Relaxed surfaces of Li11S16TaSb3Rb (P21)

Miller indices refer to the conventional cell with roughly a = 7.9 Å, b = 6.4 Å, c = 29.1 Å, beta = 93.9°. A slab's termination, or an adsorbate's site, needn't be the most stable one. Unless it was free, the lattice is the bulk crystal's, which may come from another functional.

A (103) slab (66 Li, 6 Rb, 96 S, 18 Sb and 6 Ta atoms), relaxed in r2SCAN+rVV10 with the first 72 atoms held:
192
Lattice="6.3895 0 0 0 38.9338 0 0 0 36.6306" pbc="T T F"
Li 1.037 11.36 15.243
Li 4.258 17.28 15.227
Li 0.876 32.603 15.164
S 1.815 17.42 15.26
S 1.821 38.223 15.333
S 4.974 11.396 15.354
S 4.959 32.097 15.496
Li 4.252 38.19 15.482
Li 1.103 25.429 15.903
S 5.027 25.375 15.931
Ta 1.047 7.507 16.025
S 5.163 7.494 16.038
S 1.969 13.452 16.039
Ta 4.242 13.439 16.051
S 1.832 34.505 16.145
Li 4.298 34.451 16.173
Li 1.057 21.69 16.594
S 1.764 27.783 16.58
S 1.779 9.55 16.722
S 5.016 21.657 16.743
S 5.01 3.526 16.816
Li 1.064 3.666 16.849
Li 4.231 9.586 16.833
Li 4.07 27.277 16.912
S 1.815 5.902 17.441
Sb 1.043 17.834 17.435
S 5.086 17.859 17.407
Sb 4.247 23.763 17.421
Li 4.277 5.783 17.544
S 1.898 23.76 17.467
Li 1.097 38.64 17.649
S 5.045 38.475 17.759
S 1.815 19.938 18.125
S 4.973 13.88 18.165
Li 1.035 13.987 18.21
Li 4.253 19.936 18.271
Li 4.261 1.774 18.364
S 1.822 1.96 18.401
Rb 4.616 31.273 18.639
Sb 0.974 28.238 18.749
S 4.717 34.672 18.66
S 5.034 28.157 18.82
Li 4.286 16.143 18.931
S 1.819 16.178 18.898
Li 1.092 10.04 19.061
S 5.014 10.004 19.094
Sb 4.169 36.879 19.243
S 1.839 36.96 19.172
S 1.522 30.444 19.332
Rb 1.421 33.844 19.353
S 5.016 24.223 19.591
Li 1.066 24.408 19.628
Li 1.058 6.247 19.721
Li 4.23 12.195 19.782
S 1.778 12.303 19.827
S 5.01 6.245 19.867
S 1.851 26.642 20.233
Li 4.292 26.476 20.343
Li 1.082 20.4 20.449
S 5.092 2.423 20.525
Sb 1.052 2.42 20.571
S 1.891 8.324 20.585
Sb 4.238 8.349 20.557
S 5.01 20.281 20.551
Li 4.258 22.516 21.143
Li 0.876 37.84 21.08
S 1.821 4.526 21.249
Li 1.037 16.597 21.159
S 1.815 22.657 21.176
S 4.974 16.632 21.27
Li 4.252 4.493 21.398
S 4.959 37.334 21.412
S 1.661 2.155 7.928
Li 3.954 2.377 8.127
S 4.936 9.718 8.556
Li 0.887 10.03 8.991
S 4.925 6.104 9.323
S 1.747 12.243 9.357
Li 0.916 6.02 9.608
Li 4.092 11.716 9.556
S 4.973 20.061 9.877
S 1.925 8.144 10.021
Ta 4.221 8.138 10.016
Ta 1.024 2.297 10.074
S 5.107 2.276 10.122
Li 0.915 20.399 10.386
S 4.937 16.378 10.71
S 1.776 22.638 10.669
Li 4.229 4.407 10.944
Li 0.923 16.38 10.924
Li 4.066 21.968 10.921
S 1.787 4.278 10.962
S 1.765 0.551 11.312
Sb 4.265 18.476 11.434
Sb 1.029 12.569 11.549
S 5.067 12.597 11.538
S 1.892 18.49 11.466
Li 4.082 0.87 11.737
S 4.991 33.019 11.738
Li 0.945 33.504 12.048
S 4.962 8.612 12.135
Li 1.03 8.687 12.245
S 1.81 14.649 12.3
Li 4.258 14.722 12.326
S 1.807 35.71 12.454
Rb 4.617 26.006 12.691
Li 4.109 35.029 12.709
S 5.048 22.889 12.838
Sb 0.995 23.009 12.843
S 4.625 29.284 12.937
Li 4.28 10.846 13.031
S 1.8 10.879 12.982
Li 1.081 4.769 13.244
S 5.013 4.779 13.206
S 1.833 31.678 13.24
Sb 4.18 31.524 13.348
S 1.52 25.214 13.459
Rb 1.374 28.576 13.459
Li 1.107 0.935 13.645
S 5.006 18.976 13.616
Li 1.066 19.135 13.669
Li 4.241 6.99 13.839
S 1.782 7.059 13.914
S 5.03 1.02 13.95
S 1.841 21.379 14.311
Li 4.294 21.242 14.408
S 4.999 15.044 14.631
Li 1.06 15.166 14.585
Sb 1.074 36.117 14.632
S 5.103 36.122 14.582
S 1.89 3.001 14.685
Sb 4.232 3.113 14.652
Li 1.104 30.639 21.786
Ta 1.041 12.762 21.929
S 5.16 12.833 21.934
S 5.031 30.675 21.868
S 1.961 18.681 21.967
Ta 4.246 18.669 21.975
Li 4.285 0.74 22.052
S 1.825 0.813 22.07
S 1.764 32.962 22.44
Li 1.078 26.935 22.527
S 1.817 14.792 22.63
S 5.031 26.966 22.631
S 5.007 8.791 22.727
Li 4.11 32.662 22.74
Li 1.071 8.877 22.789
Li 4.284 14.917 22.923
S 1.78 11.142 23.339
Li 4.241 11.067 23.335
S 5.096 23.143 23.344
Sb 1.078 23.132 23.367
S 1.896 29.021 23.401
Sb 4.249 29.056 23.353
Li 1.105 4.948 23.588
S 5.041 4.827 23.677
Li 0.897 19.564 23.892
Li 4.141 25.227 23.974
S 4.962 19.034 24.091
S 1.764 25.223 24.096
Li 4.281 7.076 24.338
S 1.827 7.209 24.406
Li 4.119 21.255 24.434
S 4.728 0.99 24.509
Sb 1.001 33.601 24.577
Rb 4.617 36.588 24.555
S 5.042 33.483 24.716
Li 0.87 14.935 24.842
S 1.775 21.518 24.9
S 1.477 35.847 24.929
Sb 4.203 3.189 25.141
S 1.866 3.306 25.161
S 4.935 15.377 25.236
Rb 1.436 0.191 25.297
Li 0.91 30.088 25.293
S 4.981 29.424 25.54
Li 1.058 11.447 25.644
S 5.002 11.508 25.592
Li 4.135 31.645 25.881
S 1.798 32.133 26.216
S 1.877 13.564 26.498
Sb 4.256 13.551 26.517
Sb 1.082 7.719 26.585
S 5.101 7.694 26.555
Li 4.149 9.832 27.032
Li 0.888 4.233 27.077
S 4.989 3.548 27.316
S 1.765 9.824 27.289
Li 4.122 5.782 27.618
S 1.794 6.133 28.141
Li 0.795 13.456 28.552
S 4.862 13.587 28.745

A (10-3) slab (44 Li, 4 Rb, 64 S, 12 Sb and 4 Ta atoms), relaxed in r2SCAN+rVV10 with the first 86 atoms held:
128
Lattice="6.3895 0 0 0 36.282 0 0 0 33.5903" pbc="T T F"
S 5.027 7.894 12.307
Rb 4.616 11.17 12.289
Li 1.103 7.933 12.354
Li 4.277 24.432 12.519
S 1.815 24.556 12.614
Li 4.23 28.273 12.907
S 1.778 28.251 13.022
Li 1.058 22.398 13.423
S 1.969 32.196 13.361
Ta 4.242 32.181 13.352
S 5.01 22.254 13.451
Li 4.253 36.057 13.819
S 1.815 36.201 13.791
Ta 1.047 26.274 13.89
S 5.163 26.259 13.881
S 4.973 30.204 14.22
Li 4.292 3.806 14.298
Li 1.035 30.182 14.335
S 1.851 3.948 14.437
Li 4.07 7.329 14.37
S 5.01 33.899 14.628
Li 1.082 34.023 14.724
S 1.764 7.758 14.797
Li 4.298 14.24 14.888
S 1.832 14.279 14.935
Rb 1.421 11.003 14.953
Li 4.261 18.096 15.115
S 5.016 1.626 15.186
Li 1.057 1.779 15.187
S 1.822 18.098 15.304
S 5.034 5.644 15.627
S 4.717 11.853 15.62
S 1.891 21.983 15.635
Sb 0.974 5.73 15.691
Sb 4.238 22.015 15.653
S 1.779 26.016 16.034
Li 4.231 25.914 16.092
Sb 1.052 16.07 16.203
S 5.092 16.116 16.197
S 5.01 19.973 16.508
Li 4.286 29.923 16.593
S 1.819 29.962 16.621
Li 1.064 19.97 16.652
Li 4.258 33.782 16.938
Li 1.092 23.829 16.997
S 5.014 23.789 16.969
S 1.815 33.779 17.082
S 1.898 1.354 17.393
Sb 4.247 1.399 17.387
Li 1.037 27.838 17.498
S 4.974 27.736 17.556
Sb 4.169 11.739 17.899
Sb 1.043 31.737 17.938
S 1.522 5.617 17.971
S 1.839 11.826 17.964
S 5.086 31.769 17.956
S 5.016 35.654 18.286
Li 4.252 15.691 18.403
S 1.821 15.843 18.404
Li 1.066 35.656 18.475
Rb 4.616 6.467 18.637
Li 1.103 3.23 18.702
S 5.027 3.191 18.655
S 4.959 9.712 18.794
Li 4.277 19.729 18.867
S 1.815 19.853 18.962
Li 0.876 10.141 19.22
S 5.045 13.522 19.153
Li 1.097 13.664 19.292
Li 4.23 23.57 19.256
S 1.778 23.548 19.37
S 1.969 27.492 19.71
Ta 4.242 27.478 19.7
S 5.01 17.551 19.8
Li 1.058 17.695 19.772
S 1.815 31.497 20.139
Ta 1.047 21.571 20.239
S 5.163 21.556 20.229
Li 4.253 31.354 20.167
S 4.973 25.501 20.569
Li 1.035 25.479 20.683
S 5.01 29.196 20.977
Li 1.082 29.32 21.072
Li 4.298 9.537 21.237
Rb 1.421 6.3 21.301
S 1.832 9.575 21.284
S 1.928 8.932 8.069
Li 4.015 12.332 8.137
Li 4.208 8.565 8.654
S 5.013 6.327 8.841
S 1.851 12.772 8.807
Li 0.956 6.957 9.037
S 5.17 10.644 9.167
Sb 1.128 10.663 9.421
S 1.767 34.738 10.181
S 1.757 2.222 10.671
Li 4.109 34.514 10.664
Li 4.127 2.221 10.8
S 1.91 6.062 11.022
Sb 4.264 6.089 11.035
S 4.95 32.345 11.202
Li 0.898 32.855 11.351
Sb 1.072 0.194 11.57
S 5.091 0.205 11.573
S 1.503 10.295 11.718
S 5.037 4.083 11.961
Li 1.095 4.057 12.109
Li 4.29 13.413 21.481
S 1.842 13.386 21.629
S 4.698 7.174 21.872
S 1.897 17.265 22.017
Sb 4.266 17.276 22.02
Li 4.092 20.897 22.239
S 1.755 21.407 22.388
Sb 1.07 11.381 22.555
S 5.105 11.408 22.568
Li 0.933 15.249 22.79
S 4.952 15.248 22.919
Li 0.914 19.238 22.926
S 4.962 19.014 23.409
Sb 4.323 6.807 24.169
S 1.976 6.825 24.424
Li 4.151 10.513 24.554
S 1.818 11.143 24.749
S 5.046 4.698 24.783
Li 1.014 8.905 24.936
Li 0.821 5.138 25.453
S 5.123 8.538 25.522

A (010) slab (44 Li, 4 Rb, 64 S, 12 Sb and 4 Ta atoms), relaxed in r2SCAN+rVV10 with the first 34 atoms held:
128
Lattice="7.9006 0 0 -2.1038 29.1533 0 0 0 28.6385" pbc="T T F"
Li 1.787 17.15 13.324
Sb 1.997 11.505 13.423
Li 0.008 1.191 13.485
Li 3.945 1.192 13.483
Li 5.919 4.51 13.531
Sb 1.975 4.586 13.491
Li 0.05 8.03 13.506
Li 3.877 8.055 13.515
Li 3.826 20.024 13.545
Sb -0.16 20.119 13.501
Li 1.801 23.519 13.512
Li 5.84 23.548 13.506
Li 3.82 26.825 13.54
Ta -0.128 26.941 13.495
Li 5.99 11.288 13.552
Rb 5.729 15.303 13.869
S 0.098 12.771 13.97
S 3.923 12.602 14.213
S -2.004 28.009 14.228
S 1.747 28.012 14.227
S 1.977 2.376 14.267
S 0.064 5.704 14.263
S 3.878 5.717 14.264
S 5.925 9.002 14.346
S 1.943 9.327 14.299
S 3.799 17.756 14.287
S -0.208 17.924 14.28
S 1.77 21.213 14.27
S 5.837 21.246 14.269
S 3.816 24.531 14.339
S -0.125 24.8 14.263
S 5.926 2.23 14.417
Li 4.01 12.003 16.519
Sb 3.8 17.648 16.617
S 5.901 9.329 7.95
S 3.801 24.564 7.934
S 5.938 2.294 8.179
Rb 0.005 13.785 9.868
Sb 3.601 17.321 10
Sb 5.935 9.276 10.185
Sb 3.808 24.487 10.163
Ta 5.933 2.247 10.341
Li 1.98 2.285 10.612
Li 2.007 9.24 10.564
Li 1.938 27.972 10.626
Li -0.124 5.797 10.651
Li 4.095 5.796 10.672
Li -0.138 24.506 10.677
Li 5.694 27.966 10.651
S 5.496 16.019 10.793
Li 2.036 20.969 10.803
Li 5.57 20.975 10.753
S -0.056 1.143 11.07
S 4.019 1.146 11.067
S 5.937 4.422 11.135
S 1.983 4.669 11.14
S -0.058 8.112 11.077
S 4.05 8.112 11.115
S 2.213 11.569 11.095
Li -0.437 17.472 11.11
S 1.923 23.354 11.1
S 5.698 23.355 11.092
S 6.142 11.397 11.202
S 1.734 16.271 11.169
S 3.81 19.484 11.181
S -0.157 19.991 11.156
S 3.812 26.656 11.164
S -0.132 26.882 11.21
Li 4.227 12.757 11.414
Ta 5.936 2.239 16.687
Li 2.008 2.403 16.738
Li -0.005 5.644 16.696
Li 3.988 5.673 16.696
Sb 5.968 9.07 16.685
Li 1.958 9.189 16.718
Li 5.789 21.042 16.72
Li 1.982 21.086 16.691
Sb 3.812 24.537 16.677
Li -0.18 24.648 16.75
Li 1.821 27.946 16.686
Li 5.803 27.964 16.682
Li -0.134 17.827 16.76
Rb -0.105 13.97 16.886
S 1.874 11.501 17.286
S 1.884 16.448 17.281
S 7.814 1.183 17.428
S 5.697 16.479 17.381
S 1.885 23.439 17.429
S 3.82 26.761 17.425
S 4.079 1.159 17.459
S 5.935 4.38 17.458
S 2 4.688 17.544
S -0.047 7.945 17.514
S 4.033 7.987 17.476
S 5.986 11.252 17.498
S 3.862 19.821 17.519
S -0.012 20.119 17.545
S 5.688 23.388 17.512
S -0.149 26.919 17.585
Li 2.402 15.498 19.472
Sb 2.004 11.902 19.58
Li 5.969 5.164 19.749
Li 5.955 12.132 19.735
Li 3.587 1.055 19.836
Li 0.357 1.159 19.807
Li 3.624 8.185 19.846
Li 1.551 23.471 19.807
Li 3.825 27.216 19.794
Sb 2.015 4.758 19.913
Li 0.455 8.196 19.885
Sb 0.23 20.058 19.892
Li 6.075 23.004 19.927
Ta -0.185 26.897 19.878
S 3.839 13.347 19.971
Li 3.843 19.75 19.954
S 0.182 13.285 20.17
S -0.284 24.745 20.617
S 1.694 27.937 20.628
S -1.993 28.067 20.606
S 0.151 5.93 20.713
S 3.885 5.927 20.704
Rb 5.809 16.046 20.734
S 2.809 17.565 20.744
S 2.038 21.292 20.657
S 2.003 2.586 20.782
S 2.067 9.864 20.752
S 0.771 17.82 20.788
S 6.093 20.684 20.834

A (11-1) slab (66 Li, 6 Rb, 96 S, 18 Sb and 6 Ta atoms), relaxed in r2SCAN+rVV10 with the first 109 atoms held:
192
Lattice="10.1609 0 0 4.5072 29.3803 0 0 0 32.6636" pbc="T T F"
Li 5.444 6.277 12.25
Sb 8.459 25.393 12.297
Rb 11.713 16.076 12.464
S 4.967 8.635 12.555
S 6.491 17.356 12.634
S 7.969 27.66 12.621
Li 0.408 1.898 12.804
S 10.026 6.459 12.803
Sb 3.348 20.977 12.837
Li 1.954 12.083 12.88
S 13.057 25.699 12.867
Li 6.985 9.935 13.099
Sb 8.485 18.518 13.09
Li 9.992 28.914 13.099
S 4.947 1.915 13.325
S 6.54 12.259 13.408
S 7.975 20.769 13.529
Li 4.865 24.505 13.647
S 14.535 29.028 13.608
Li 1.913 5.349 13.66
S 11.566 9.886 13.736
S 12.981 18.871 13.681
Li 8.71 12.924 13.845
Li 6.993 3.186 13.943
Li 9.947 22.127 13.937
S 9.459 24.507 14.224
S 6.494 5.54 14.278
S 3.253 13.751 14.272
Li 4.973 18.166 14.284
Li 3.508 8.999 14.472
S 4.364 22.287 14.499
Li 6.418 27.946 14.519
S 1.361 3.174 14.631
Li 8.581 6.621 14.772
Li 11.51 25.781 14.787
S 9.617 17.464 14.854
S 8.129 8.985 15.09
Sb 5.074 12.591 15.191
S 10.948 28.128 15.184
Li 3.488 2.207 15.278
S 3.043 6.765 15.354
Li 6.42 21.198 15.371
S 5.912 25.746 15.418
Sb 10.113 10.148 15.564
Li 11.442 19.051 15.601
Li 13.075 29.223 15.571
S 8.174 2.237 15.914
S 9.66 12.404 15.923
S 10.993 21.401 15.97
Sb 5.014 5.73 16.089
S 4.481 10.51 16.105
S 5.932 19.017 16.208
Li 8.01 24.848 16.16
S 7.6 29.349 16.198
Ta 10.091 3.375 16.387
Rb 11.445 15.119 16.506
Li 13.108 22.42 16.489
S 9.606 5.573 16.711
S 12.636 24.812 16.776
Li 6.478 9.323 16.864
S 6.075 13.906 16.867
Ta 9.519 28.365 16.936
S 4.528 3.612 16.964
S 7.528 22.638 17.032
Li 1.426 6.894 17.18
Sb 4.441 26.009 17.227
Rb 7.695 16.693 17.394
S 11.11 9.251 17.485
S 12.634 17.972 17.563
S 14.112 28.276 17.551
Li 6.551 2.515 17.733
S 6.008 7.075 17.732
Li 8.097 12.699 17.809
Sb 9.491 21.593 17.767
S 9.039 26.315 17.797
Li 1.467 0.15 18.029
Li 2.968 10.551 18.029
Sb 4.467 19.135 18.019
S 0.929 2.532 18.255
S 2.522 12.876 18.337
S 6.01 0.264 18.538
S 3.957 21.385 18.459
Li 8.056 5.966 18.59
S 8.964 19.487 18.611
Li 11.008 25.122 18.577
S 7.548 10.502 18.665
Li 4.692 13.541 18.774
Li 2.976 3.803 18.873
Li 5.929 22.743 18.867
S 2.476 6.157 19.207
S 9.396 14.368 19.202
Li 11.116 18.782 19.214
S 5.441 25.123 19.154
Li 9.651 9.615 19.401
S 10.508 22.904 19.429
Li 12.561 28.562 19.449
S 7.504 3.79 19.561
Li 4.564 7.238 19.701
Li 7.492 26.397 19.717
S 5.599 18.08 19.784
S 4.111 9.602 20.019
Sb 11.217 13.207 20.121
S 6.93 28.744 20.114
Li 9.631 2.824 20.208
S 9.186 7.381 20.284
Li 12.563 21.814 20.3
S 12.055 26.362 20.348
Li 4.55 0.459 20.501
Sb 6.095 10.764 20.494
S 5.312 9.137 8.894
S 7.816 13.061 9.076
S 10.355 4.93 9.352
Li 6.817 10.992 9.423
S 5.118 2.443 9.707
Li 5.076 4.839 9.682
Li 10.22 2.686 9.979
S 1.806 8.565 10.141
Sb 9.681 12.018 10.113
S 4.522 27.588 10.267
S 6.941 6.12 10.371
S 9.871 25.252 10.433
Li 9.567 27.598 10.515
Li 6.813 8.492 10.595
Sb 3.833 9.606 10.641
Li 1.667 6.346 10.666
S 3.472 11.851 10.94
Li 4.54 25.322 10.909
S 1.892 1.516 10.957
S 9.576 18.511 11.045
Li 6.005 18.979 11.047
S 4.749 20.958 10.961
S 8.406 10.086 11.14
Sb 8.929 5.191 11.162
Rb 5.746 14.272 11.167
S 11.467 28.82 11.235
Li 6.652 1.783 11.363
Li 9.736 20.763 11.371
Ta 3.781 2.697 11.489
S 3.449 4.947 11.616
Li 6.077 28.681 11.673
S 6.423 24.222 11.768
S 8.592 2.941 11.909
Li 10.331 8.95 11.906
S 10.147 13.385 12.082
S 11.546 22.052 12.068
Li 11.307 24.356 12.102
Ta 13.352 27.824 12.057
Li 6.243 22.009 12.488
S 4.132 2.856 20.744
S 7.044 22.122 20.767
S 5.545 13.005 20.872
S 9.196 0.568 21.034
S 10.672 11.116 21.039
Sb 1.008 6.342 21.084
S 12.276 19.59 21.1
Li 7.118 19.706 21.087
Ta 6.035 4.039 21.311
Li 3.935 25.529 21.262
Rb 7.366 15.499 21.406
Li 9.103 23.063 21.496
S 8.628 25.414 21.573
S 5.6 6.245 21.651
Li 2.443 9.698 21.72
S 10.646 4.239 21.906
Ta 5.465 28.976 21.874
Li 7.534 7.597 22.021
S 8.88 18.184 22.009
S 13.698 23.153 21.976
S 11.759 14.42 22.187
Sb 10.576 26.624 22.196
S 7.139 10.049 22.445
Li 2.451 2.997 22.451
S 10.052 28.859 22.514
Li 8.955 11.718 22.567
Sb 5.619 22.281 22.647
Li 7.489 0.883 22.704
S 1.842 7.693 22.749
Rb 3.948 17.603 22.792
Sb 10.65 19.529 22.789
S 5.042 26.951 22.812
S 9.937 14.18 23.139
S 6.918 3.17 23.152
Li 7.026 25.746 23.345
S 1.846 0.906 23.427
S 10.006 21.706 23.436
Li 10.099 16.591 23.464
S 5.907 20.104 23.458
Li 11.906 23.381 23.615
S 11.397 25.629 24.096
S 6.596 23.534 24.331
S 11.447 18.25 24.549
Li 7.797 21.423 24.473
